Relaxed structures: MgPSe3 on ZrSeS

In the stack, the two sheets are strained by up to about 3% to share a cell.

The stack (Mg8P8S13Se37Zr13), relaxed in r2SCAN+rVV10:
79
Lattice="13.1292 0 0 -6.5646 11.3702 0 0 0 23.8894" pbc="T T F"
Se 1.018 4.076 6.948
Se -0.002 7.583 6.949
Se 2.021 0.581 6.959
Se 11.617 1.452 6.958
Se 8.081 2.333 6.964
Se 4.553 3.206 6.961
Se -2.526 4.95 6.955
Se 7.073 5.832 6.963
Se 3.545 6.709 6.953
Se -3.54 8.454 6.957
Se 6.064 9.332 6.96
Se 2.526 10.211 6.955
Se -1.014 11.084 6.959
Zr 0.003 0 8.622
Zr 9.597 0.875 8.62
Zr 6.063 1.749 8.624
Zr 2.53 2.625 8.614
Zr -1.005 3.495 8.609
Zr 8.588 4.374 8.622
Zr 5.054 5.25 8.618
Zr 1.518 6.124 8.6
Zr -2.02 6.994 8.608
Zr 7.575 7.874 8.624
Zr 4.042 8.75 8.613
Zr 0.503 9.622 8.61
Zr -3.032 10.496 8.618
S 0.515 2.041 10.049
S 3.032 4.671 10.039
S -0.496 5.535 10.027
S 2.016 8.167 10.031
S -1.521 9.029 10.039
S 7.575 0.288 10.053
S 4.04 1.165 10.055
S 10.111 2.914 10.051
S 6.567 3.793 10.059
S 9.093 6.413 10.052
S 5.552 7.295 10.054
S -5.051 9.912 10.061
S 4.546 10.79 10.054
Se 2.544 0.129 13.477
Se 9.115 0.117 13.472
Se -0.785 2.131 13.487
Se 5.794 2.126 13.476
Se 2.421 3.935 13.482
Se 8.997 3.942 13.474
Se -0.748 5.816 13.514
Se 5.827 5.806 13.471
Se -4.04 7.821 13.469
Se 2.523 7.804 13.503
Se -0.836 9.639 13.496
Se 5.726 9.621 13.472
P 0.299 3.958 14.076
P 6.872 3.959 14.059
P 3.6 9.645 14.065
P -2.971 9.652 14.064
Mg 0.294 0.16 15.16
Mg 6.858 0.162 15.162
Mg 3.589 2.068 15.2
Mg 10.152 2.071 15.2
Mg -2.991 5.846 15.164
Mg 3.577 5.845 15.162
Mg 0.307 7.755 15.21
Mg 6.87 7.755 15.196
P 0.307 3.957 16.283
P 6.875 3.959 16.268
P -2.971 9.649 16.274
P 3.599 9.647 16.275
Se 4.667 0.109 16.869
Se 11.236 0.108 16.865
Se 1.356 2.109 16.866
Se 7.921 2.113 16.862
Se -1.816 3.976 16.875
Se 4.753 3.978 16.865
Se 1.387 5.787 16.87
Se 7.949 5.792 16.861
Se -1.929 7.8 16.864
Se 4.643 7.799 16.866
Se -5.095 9.662 16.864
Se 1.476 9.666 16.866
